Relaxed structures: Fd-3m HfW2(110) on F-43m ZrCoBi(110)

2 cells of HfW2(110) on 3 of ZrCoBi(110), with [001] along [1-1-2]; the film is strained by −0.1% and −0.1% in the plane and +0.1% along its normal. The learned potential PET-MAD placed the film on the substrate, for up to three pairs of terminations. DFT then relaxed up to 6 Å on each side of the interface, with the rest of the substrate held and the rest of the film rigid, and the same atoms of each slab alone.

The interface (33 Bi, 33 Co, 20 Hf, 40 W and 33 Zr atoms), relaxed in r2SCAN+rVV10:
159
Lattice="4.361 6.1675 0 -8.7221 6.1675 0 0 0 50.4" pbc="T T F"
Bi -0.003 3.041 7.427
Bi -4.364 9.208 7.427
Bi -0.003 9.208 7.427
Zr -4.364 6.137 7.8
Zr -0.003 6.137 7.8
Zr -4.364 12.304 7.8
Co -2.184 4.608 7.864
Co 2.177 4.608 7.864
Co -2.184 10.776 7.864
Co -0.003 1.503 9.801
Zr -2.181 3.105 9.756
Zr 2.18 3.105 9.756
Co -4.364 7.671 9.801
Co -0.003 7.671 9.801
Zr -2.181 9.273 9.756
Bi -6.544 6.199 9.901
Bi -2.183 6.199 9.901
Bi 2.178 6.199 9.901
Bi -0.001 3.071 11.983
Co -2.182 4.622 12.03
Co 2.179 4.622 12.03
Zr -4.361 6.151 12.033
Zr 0 6.151 12.033
Bi -4.362 9.239 11.983
Bi -0.001 9.239 11.983
Co -2.182 10.79 12.03
Zr -4.361 12.318 12.033
Co 0 1.542 14.178
Zr -2.18 3.084 14.178
Zr 2.181 3.084 14.178
Bi -6.542 6.168 14.178
Bi -2.181 6.168 14.178
Bi 2.18 6.168 14.178
Co -4.361 7.709 14.178
Co 0 7.709 14.178
Zr -2.18 9.251 14.178
Zr 0 0 16.358
Bi -4.361 3.084 16.358
Bi 0 3.084 16.358
Co -6.542 4.626 16.358
Co -2.18 4.626 16.358
Co 2.18 4.626 16.358
Zr -4.361 6.168 16.358
Zr 0 6.168 16.358
Bi -4.361 9.251 16.358
Co 0 1.542 18.538
Zr -2.18 3.084 18.538
Zr 2.181 3.084 18.538
Bi -6.542 6.168 18.538
Bi -2.181 6.168 18.538
Bi 2.18 6.168 18.538
Co -4.361 7.709 18.538
Co 0 7.709 18.538
Zr -2.18 9.251 18.538
Zr 0 0 20.719
Bi -4.361 3.084 20.719
Bi 0 3.084 20.719
Co -6.542 4.626 20.719
Co -2.18 4.626 20.719
Co 2.18 4.626 20.719
Zr -4.361 6.168 20.719
Zr 0 6.168 20.719
Bi -4.361 9.251 20.719
Co 0 1.542 22.9
Zr -2.18 3.084 22.9
Zr 2.181 3.084 22.9
Bi -6.542 6.168 22.9
Bi -2.181 6.168 22.9
Bi 2.18 6.168 22.9
Co -4.361 7.709 22.9
Co 0 7.709 22.9
Zr -2.18 9.251 22.9
Bi -4.35 3.077 25.041
Co -2.177 10.766 25.005
Bi 0.019 3.098 25.093
Co -2.183 4.619 25.101
Co 2.182 4.636 25.131
Zr -4.329 6.181 25.052
Zr 0 6.162 25.137
Zr 4.326 6.185 25.061
Bi -4.391 9.265 25.079
Bi -6.538 6.191 27.086
Zr -2.148 9.194 27.145
Zr -2.206 3.011 27.203
Co 0.008 7.642 27.228
Co -4.399 7.741 27.237
Co 0.027 1.584 27.267
Bi -2.281 6.12 27.358
Bi 2.283 6.126 27.396
Zr -6.561 9.216 27.387
Co -6.489 4.594 29.052
Zr 0.03 6.19 29.446
Bi -4.261 9.305 29.408
Bi -0.153 3.076 29.529
Co -2.228 4.554 29.499
Bi 0.051 9.193 29.481
Zr -8.33 6.28 29.646
Zr -4.798 6.337 29.652
Co 2.275 4.852 29.906
W 2.212 7.247 31.002
W -6.492 8.762 31.053
W -2.224 6.034 31.201
W -2.141 10.094 31.244
W 0.027 1.824 32.316
W -2.117 3.46 32.325
W -6.527 6.434 32.338
W -4.323 4.955 32.373
Hf 0.616 4.954 32.393
Hf -0.409 8.002 32.416
Hf -4.889 11.088 32.413
Hf -3.869 8.028 32.462
W -2.13 5.712 33.749
W 2.234 7.249 33.67
W -6.512 8.777 33.693
W -2.142 10.321 33.762
Hf -3.748 3.381 35.043
Hf -0.492 3.373 35.027
W 2.224 4.928 35.044
Hf -8.148 6.476 35.038
Hf -4.881 6.47 35.056
W 0.06 6.48 35.058
W -2.133 8.006 35.087
W -4.324 9.547 35.075
W -2.133 5.697 36.397
W 2.228 7.239 36.397
W -6.494 8.78 36.397
W -2.133 10.322 36.397
W 0.047 1.842 37.735
W -2.133 3.384 37.735
W -4.314 4.926 37.735
Hf 0.592 4.926 37.735
W -6.494 6.468 37.735
Hf -3.769 8.01 37.735
Hf -0.498 8.01 37.735
Hf -4.859 11.093 37.735
W -2.13 5.702 39.054
W 2.224 7.234 39.054
W -6.491 8.786 39.054
W -2.137 10.318 39.054
Hf -3.75 3.408 40.415
Hf -0.516 3.356 40.416
W 2.23 4.926 40.421
Hf -4.877 6.439 40.416
Hf -8.111 6.492 40.415
W 0.046 6.466 40.421
W -2.131 8.009 40.421
W -4.314 9.55 40.421
W -2.128 5.7 41.814
W 2.228 7.232 41.814
W -6.49 8.783 41.814
W -2.133 10.316 41.814
Hf 0.556 4.878 42.894
Hf -3.805 7.961 42.894
Hf -0.463 8.055 42.894
Hf -4.824 11.138 42.894
W 0.053 1.841 42.976
W -2.125 3.381 42.973
W -4.308 4.924 42.976
W -6.486 6.465 42.973

The strained slab of Fd-3m HfW2(110) alone (20 Hf and 40 W atoms), relaxed in r2SCAN+rVV10:
60
Lattice="4.361 6.1675 0 -8.7221 6.1675 0 0 0 25.6" pbc="T T F"
W -2.079 5.78 6.926
W 2.129 7.105 6.926
W -6.44 8.864 6.926
W -2.232 10.188 6.926
W 0.025 1.817 8.013
W -2.155 3.36 8.012
W -4.337 4.901 8.013
W -6.516 6.444 8.012
Hf 0.576 4.907 8.146
Hf -3.785 7.99 8.146
Hf -0.524 7.979 8.146
Hf -4.885 11.062 8.146
W -2.154 5.673 9.397
W 2.205 7.213 9.396
W -6.515 8.756 9.397
W -2.156 10.297 9.396
Hf -3.785 3.366 10.733
Hf -0.524 3.353 10.733
Hf -4.886 6.436 10.733
Hf -8.146 6.45 10.733
W 2.206 4.901 10.78
W 0.025 6.443 10.78
W -2.155 7.985 10.78
W -4.336 9.527 10.78
W -2.155 5.672 12.09
W 2.206 7.214 12.09
W -6.516 8.756 12.09
W -2.155 10.298 12.09
W 0.025 1.818 13.428
W -2.155 3.36 13.428
W -4.336 4.901 13.428
Hf 0.57 4.901 13.428
W -6.516 6.443 13.428
Hf -3.791 7.985 13.428
Hf -0.52 7.985 13.428
Hf -4.881 11.069 13.428
W -2.152 5.677 14.747
W 2.202 7.21 14.747
W -6.513 8.761 14.747
W -2.159 10.294 14.747
Hf -0.538 3.331 16.11
Hf -3.772 3.384 16.108
W 2.207 4.901 16.114
Hf -4.899 6.415 16.11
W 0.024 6.442 16.114
Hf -8.133 6.467 16.108
W -2.154 7.985 16.114
W -4.337 9.525 16.114
W -2.151 5.675 17.507
W 2.206 7.208 17.507
W -6.512 8.759 17.507
W -2.155 10.291 17.507
Hf 0.533 4.853 18.587
Hf -3.828 7.937 18.587
Hf -0.485 8.03 18.588
Hf -4.846 11.114 18.588
W 0.03 1.816 18.669
W -2.147 3.357 18.666
W -4.33 4.9 18.669
W -6.508 6.441 18.666

The interface (33 Bi, 33 Co, 20 Hf, 40 W and 33 Zr atoms), relaxed in r2SCAN+rVV10:
159
Lattice="4.361 6.1675 0 -8.7221 6.1675 0 0 0 50.4" pbc="T T F"
Bi -0.003 3.041 6.984
Bi -4.364 9.208 6.984
Bi -0.003 9.208 6.984
Co -2.184 4.608 7.422
Co 2.177 4.608 7.422
Zr -4.364 6.137 7.357
Zr -0.003 6.137 7.357
Co -2.184 10.776 7.422
Zr -4.364 12.304 7.357
Zr -2.181 3.105 9.313
Zr 2.18 3.105 9.313
Zr -2.181 9.273 9.313
Co -0.003 1.503 9.359
Co -4.364 7.671 9.359
Co -0.003 7.671 9.359
Bi -6.544 6.199 9.458
Bi -2.183 6.199 9.458
Bi 2.178 6.199 9.458
Bi -0.001 3.071 11.541
Bi -4.362 9.239 11.541
Bi -0.001 9.239 11.541
Co -2.182 4.622 11.587
Co 2.179 4.622 11.587
Zr -4.361 6.151 11.591
Zr 0 6.151 11.591
Co -2.182 10.79 11.587
Zr -4.361 12.318 11.591
Co 0 1.542 13.735
Zr -2.18 3.084 13.735
Zr 2.181 3.084 13.735
Bi -6.542 6.168 13.735
Bi -2.181 6.168 13.735
Bi 2.18 6.168 13.735
Co -4.361 7.709 13.735
Co 0 7.709 13.735
Zr -2.18 9.251 13.735
Zr 0 0 15.915
Bi -4.361 3.084 15.915
Bi 0 3.084 15.915
Co -6.542 4.626 15.915
Co -2.18 4.626 15.915
Co 2.18 4.626 15.915
Zr -4.361 6.168 15.915
Zr 0 6.168 15.915
Bi -4.361 9.251 15.915
Co 0 1.542 18.096
Zr -2.18 3.084 18.096
Zr 2.181 3.084 18.096
Bi -6.542 6.168 18.096
Bi -2.181 6.168 18.096
Bi 2.18 6.168 18.096
Co -4.361 7.709 18.096
Co 0 7.709 18.096
Zr -2.18 9.251 18.096
Zr 0 0 20.277
Bi -4.361 3.084 20.277
Bi 0 3.084 20.277
Co -6.542 4.626 20.277
Co -2.18 4.626 20.277
Co 2.18 4.626 20.277
Zr -4.361 6.168 20.277
Zr 0 6.168 20.277
Bi -4.361 9.251 20.277
Co 0 1.542 22.457
Zr -2.18 3.084 22.457
Zr 2.181 3.084 22.457
Bi -6.542 6.168 22.457
Bi -2.181 6.168 22.457
Bi 2.18 6.168 22.457
Co -4.361 7.709 22.457
Co 0 7.709 22.457
Zr -2.18 9.251 22.457
Bi -4.383 3.111 24.644
Bi -0.007 3.096 24.593
Co -2.178 4.601 24.614
Co 2.179 4.632 24.629
Zr -4.389 6.197 24.617
Zr 0.023 6.197 24.616
Bi -4.329 9.274 24.646
Co -6.535 4.646 24.669
Zr -8.71 6.181 24.675
Zr 2.136 3.045 26.702
Bi -2.193 6.187 26.699
Co 0.002 1.534 26.793
Zr -2.131 3.126 26.787
Bi 2.132 6.206 26.846
Co -4.343 7.733 26.809
Co -0.007 7.754 26.764
Bi -6.449 6.127 26.896
Zr -2.185 9.221 26.966
Co 2.061 4.55 28.755
Bi -4.129 3.024 28.998
Zr -8.564 6.197 29.008
Bi -0.062 3.062 29.118
Zr -4.073 6.159 29.091
Zr -0.503 6.194 29.112
Bi -4.643 9.182 29.054
Co -6.474 4.609 29.253
W -2.173 8.603 30.378
Co -2.274 4.087 30.495
W 2.128 5.737 30.614
W 2.038 3.143 31.53
W -2.279 6.314 31.631
W -4.513 7.786 31.627
Hf -5.002 4.728 31.711
W -0.111 4.78 31.717
Hf -0.694 1.685 31.779
Hf 0.438 7.854 31.794
Hf -3.908 10.853 31.752
W -6.656 7.082 32.91
W -2.283 3.997 32.984
W -2.288 8.616 33
W 2.076 5.5 33.094
W -0.104 0.138 34.349
Hf 0.442 3.208 34.324
W -6.649 4.769 34.32
Hf -3.927 6.305 34.321
Hf -0.669 6.305 34.349
Hf -5.029 9.337 34.307
W -2.287 1.69 34.392
W -4.462 3.23 34.353
W -2.281 4.002 35.69
W 2.078 5.521 35.702
W -6.646 7.077 35.671
W -2.299 8.625 35.683
Hf -0.654 1.678 37.025
W 2.072 3.22 37.025
Hf -5.015 4.762 37.025
W -0.109 4.762 37.025
W -2.289 6.304 37.025
W -4.47 7.846 37.025
Hf 0.436 7.846 37.025
Hf -3.925 10.93 37.025
W 2.075 5.537 38.347
W -2.287 8.621 38.347
W -2.286 3.997 38.355
W -6.647 7.081 38.355
W -0.082 0.15 39.69
W -2.282 1.707 39.692
W -4.443 3.233 39.69
Hf 0.438 3.222 39.734
W -6.643 4.791 39.692
Hf -3.923 6.305 39.734
Hf -0.672 6.275 39.713
Hf -5.033 9.359 39.713
W 2.078 5.54 40.982
W -2.283 8.624 40.982
W -2.282 3.997 41.151
W -6.643 7.081 41.151
Hf -0.69 1.625 42.255
Hf -5.051 4.709 42.255
Hf 0.391 7.779 42.263
Hf -3.97 10.863 42.263
W 2.08 3.197 42.37
W -0.128 4.758 42.371
W -2.28 6.28 42.37
W -4.489 7.841 42.371
W 2.102 5.574 43.443
W -2.259 8.657 43.443

The strained slab of Fd-3m HfW2(110) alone (20 Hf and 40 W atoms), relaxed in r2SCAN+rVV10:
60
Lattice="4.361 6.1675 0 -8.7221 6.1675 0 0 0 25.92" pbc="T T F"
W 2.102 5.581 6.499
W -2.259 8.665 6.499
W 2.088 3.221 7.607
W -0.119 4.782 7.608
W -2.274 6.305 7.607
W -4.48 7.866 7.607
Hf -0.677 1.653 7.701
Hf -5.038 4.736 7.701
Hf 0.401 7.804 7.719
Hf -3.96 10.887 7.72
W -2.257 4.044 8.868
W -6.618 7.128 8.868
W 2.071 5.539 8.984
W -2.29 8.623 8.983
W -0.091 0.161 10.285
W -2.279 1.709 10.285
W -4.452 3.245 10.285
Hf 0.444 3.239 10.259
W -6.64 4.792 10.285
Hf -3.917 6.322 10.259
Hf -0.656 6.309 10.282
Hf -5.017 9.393 10.282
W -2.273 4.022 11.612
W 2.08 5.551 11.638
W -6.634 7.105 11.612
W -2.281 8.635 11.638
Hf -0.642 1.702 12.961
W 2.083 3.244 12.961
Hf -5.003 4.786 12.961
W -0.097 4.786 12.961
W -2.278 6.328 12.961
W -4.458 7.869 12.961
Hf 0.448 7.869 12.961
Hf -3.913 10.953 12.961
W -2.274 4.021 14.291
W 2.086 5.561 14.283
W -6.635 7.105 14.291
W -2.275 8.644 14.283
W -0.07 0.173 15.626
W -2.271 1.731 15.629
W -4.431 3.257 15.626
W -6.632 4.815 15.629
Hf -0.66 6.299 15.649
Hf -5.021 9.382 15.649
Hf 0.45 3.245 15.671
Hf -3.912 6.329 15.671
W 2.09 5.564 16.918
W -2.271 8.648 16.918
W -2.27 4.021 17.087
W -6.631 7.105 17.087
Hf -0.678 1.649 18.191
Hf -5.039 4.733 18.191
Hf 0.403 7.803 18.199
Hf -3.958 10.887 18.199
W 2.092 3.22 18.306
W -0.117 4.781 18.307
W -2.269 6.304 18.306
W -4.478 7.865 18.307
W 2.114 5.597 19.38
W -2.247 8.681 19.38

The interface (33 Bi, 33 Co, 20 Hf, 40 W and 33 Zr atoms), relaxed in r2SCAN+rVV10:
159
Lattice="4.361 6.1675 0 -8.7221 6.1675 0 0 0 50.4" pbc="T T F"
Bi -0.003 3.041 7.185
Bi -4.364 9.208 7.185
Bi -0.003 9.208 7.185
Co -2.184 4.608 7.623
Co 2.177 4.608 7.623
Zr -4.364 6.137 7.559
Zr -0.003 6.137 7.559
Co -2.184 10.776 7.623
Zr -4.364 12.304 7.559
Zr -2.181 3.105 9.514
Zr 2.18 3.105 9.514
Zr -2.181 9.273 9.514
Co -0.003 1.503 9.56
Co -4.364 7.671 9.56
Co -0.003 7.671 9.56
Bi -6.544 6.199 9.659
Bi -2.183 6.199 9.659
Bi 2.178 6.199 9.659
Bi -0.001 3.071 11.742
Bi -4.362 9.239 11.742
Bi -0.001 9.239 11.742
Co -2.182 4.622 11.789
Co 2.179 4.622 11.789
Zr -4.361 6.151 11.792
Zr 0 6.151 11.792
Co -2.182 10.79 11.789
Zr -4.361 12.318 11.792
Co 0 1.542 13.936
Zr -2.18 3.084 13.936
Zr 2.181 3.084 13.936
Bi -6.542 6.168 13.936
Bi -2.181 6.168 13.936
Bi 2.18 6.168 13.936
Co -4.361 7.709 13.936
Co 0 7.709 13.936
Zr -2.18 9.251 13.936
Zr 0 0 16.117
Bi -4.361 3.084 16.117
Bi 0 3.084 16.117
Co -6.542 4.626 16.117
Co -2.18 4.626 16.117
Co 2.18 4.626 16.117
Zr -4.361 6.168 16.117
Zr 0 6.168 16.117
Bi -4.361 9.251 16.117
Co 0 1.542 18.297
Zr -2.18 3.084 18.297
Zr 2.181 3.084 18.297
Bi -6.542 6.168 18.297
Bi -2.181 6.168 18.297
Bi 2.18 6.168 18.297
Co -4.361 7.709 18.297
Co 0 7.709 18.297
Zr -2.18 9.251 18.297
Zr 0 0 20.478
Bi -4.361 3.084 20.478
Bi 0 3.084 20.478
Co -6.542 4.626 20.478
Co -2.18 4.626 20.478
Co 2.18 4.626 20.478
Zr -4.361 6.168 20.478
Zr 0 6.168 20.478
Bi -4.361 9.251 20.478
Co 0 1.542 22.658
Zr -2.18 3.084 22.658
Zr 2.181 3.084 22.658
Bi -6.542 6.168 22.658
Bi -2.181 6.168 22.658
Bi 2.18 6.168 22.658
Co -4.361 7.709 22.658
Co 0 7.709 22.658
Zr -2.18 9.251 22.658
Bi -4.342 3.089 24.814
Bi -0.024 3.088 24.83
Co 2.174 4.623 24.83
Zr -8.7 6.177 24.84
Zr -4.384 6.189 24.827
Bi -4.352 9.274 24.818
Co -6.523 4.631 24.858
Co -2.188 4.62 24.854
Zr -0.008 6.168 24.852
Co -4.354 7.758 26.949
Co 0.005 1.554 26.978
Zr 2.154 3.102 26.962
Bi -2.27 6.162 27.005
Bi 2.224 6.184 27.003
Co -0.019 7.695 26.977
Zr -2.104 9.269 26.969
Zr -2.221 3.089 27.055
Bi -6.517 6.181 27.089
Zr -0.044 5.852 28.972
Bi -4.298 9.372 29.006
Bi 0.051 2.97 29.191
Co 2.159 4.693 29.267
Zr -4.292 6.413 29.344
Co -2.328 4.613 29.358
Co -6.361 4.783 29.391
Zr 4.314 6.124 29.35
Bi -0.118 8.894 29.386
W -2.099 3.237 31.388
W -4.34 4.7 31.478
W -6.539 6.207 31.454
Hf 1.737 6.245 31.529
Hf -6.042 9.35 31.453
Hf -2.664 9.356 31.492
W 0.027 1.612 31.64
Hf -1.641 6.243 31.558
W 0.025 3.98 32.734
W -4.317 7.015 32.675
W 0.039 8.579 32.703
W -4.317 11.635 32.747
Hf -1.601 1.644 34.108
Hf -5.949 4.713 34.083
Hf -2.701 4.708 34.085
W 2.218 4.705 34.084
W 0.034 6.271 34.078
Hf -7.04 7.784 34.101
W -2.151 7.803 34.071
W -4.327 9.327 34.05
W 0.042 3.943 35.426
W -4.325 7.025 35.413
W 0.041 8.58 35.409
W -4.326 11.641 35.434
W 0.038 1.627 36.764
W -2.142 3.169 36.764
W -4.323 4.711 36.764
W -6.503 6.253 36.764
Hf -1.597 6.253 36.764
Hf 1.674 6.253 36.764
Hf -5.958 9.336 36.764
Hf -2.687 9.336 36.764
W 0.038 3.94 38.102
W -4.323 7.024 38.102
W 0.038 8.566 38.102
W -4.323 11.649 38.102
W 2.221 4.709 39.417
W 0.041 6.252 39.417
W -2.14 7.793 39.417
W -4.32 9.336 39.417
Hf -1.595 1.629 39.479
Hf -5.956 4.713 39.479
Hf -2.687 4.709 39.478
Hf -7.048 7.793 39.478
W 0.046 3.948 40.795
W -4.315 7.032 40.795
W 0.037 8.557 40.793
W -4.324 11.64 40.793
Hf -1.604 6.241 42.055
Hf 1.685 6.262 42.057
Hf -5.965 9.325 42.055
Hf -2.675 9.346 42.057
W 0.041 1.622 42.203
W -2.136 3.165 42.205
W -4.32 4.705 42.203
W -6.497 6.248 42.205
W 0.138 4.075 43.26
W -4.223 7.159 43.26
W -0.053 8.428 43.261
W -4.414 11.512 43.261

The strained slab of Fd-3m HfW2(110) alone (20 Hf and 40 W atoms), relaxed in r2SCAN+rVV10:
60
Lattice="4.361 6.1675 0 -8.7221 6.1675 0 0 0 25.6" pbc="T T F"
W 0.029 1.633 6.922
W -2.151 3.176 6.922
W -4.333 4.717 6.923
W -6.512 6.261 6.922
Hf -1.646 6.204 6.994
Hf 1.704 6.316 6.994
Hf -6.008 9.287 6.994
Hf -2.657 9.4 6.994
W 0.017 3.931 8.13
W -4.344 7.015 8.13
W 0.04 8.589 8.13
W -4.321 11.673 8.13
Hf -1.591 1.657 9.488
Hf -5.952 4.741 9.488
Hf -2.713 4.695 9.488
W 2.209 4.718 9.486
W 0.028 6.26 9.486
Hf -7.075 7.779 9.488
W -2.152 7.802 9.486
W -4.333 9.344 9.486
W 0.03 3.95 10.846
W -4.331 7.033 10.846
W 0.027 8.571 10.846
W -4.334 11.654 10.846
W 0.028 1.635 12.174
W -2.152 3.176 12.174
W -4.333 4.718 12.174
W -6.513 6.26 12.174
Hf -1.607 6.26 12.174
Hf 1.664 6.26 12.174
Hf -5.968 9.344 12.174
Hf -2.697 9.344 12.174
W 0.028 3.947 13.512
W -4.333 7.031 13.512
W 0.028 8.573 13.512
W -4.333 11.657 13.512
W 2.211 4.717 14.826
W 0.03 6.26 14.827
W -2.15 7.8 14.826
W -4.33 9.344 14.827
Hf -1.605 1.636 14.888
Hf -5.966 4.72 14.888
Hf -2.697 4.716 14.887
Hf -7.058 7.8 14.887
W 0.036 3.955 16.204
W -4.325 7.039 16.204
W 0.027 8.564 16.203
W -4.334 11.648 16.203
Hf -1.614 6.248 17.464
Hf 1.675 6.269 17.466
Hf -5.976 9.332 17.464
Hf -2.686 9.353 17.466
W 0.031 1.629 17.613
W -2.146 3.172 17.614
W -4.33 4.713 17.613
W -6.507 6.256 17.614
W 0.127 4.082 18.669
W -4.234 7.166 18.669
W -0.063 8.436 18.67
W -4.424 11.52 18.67
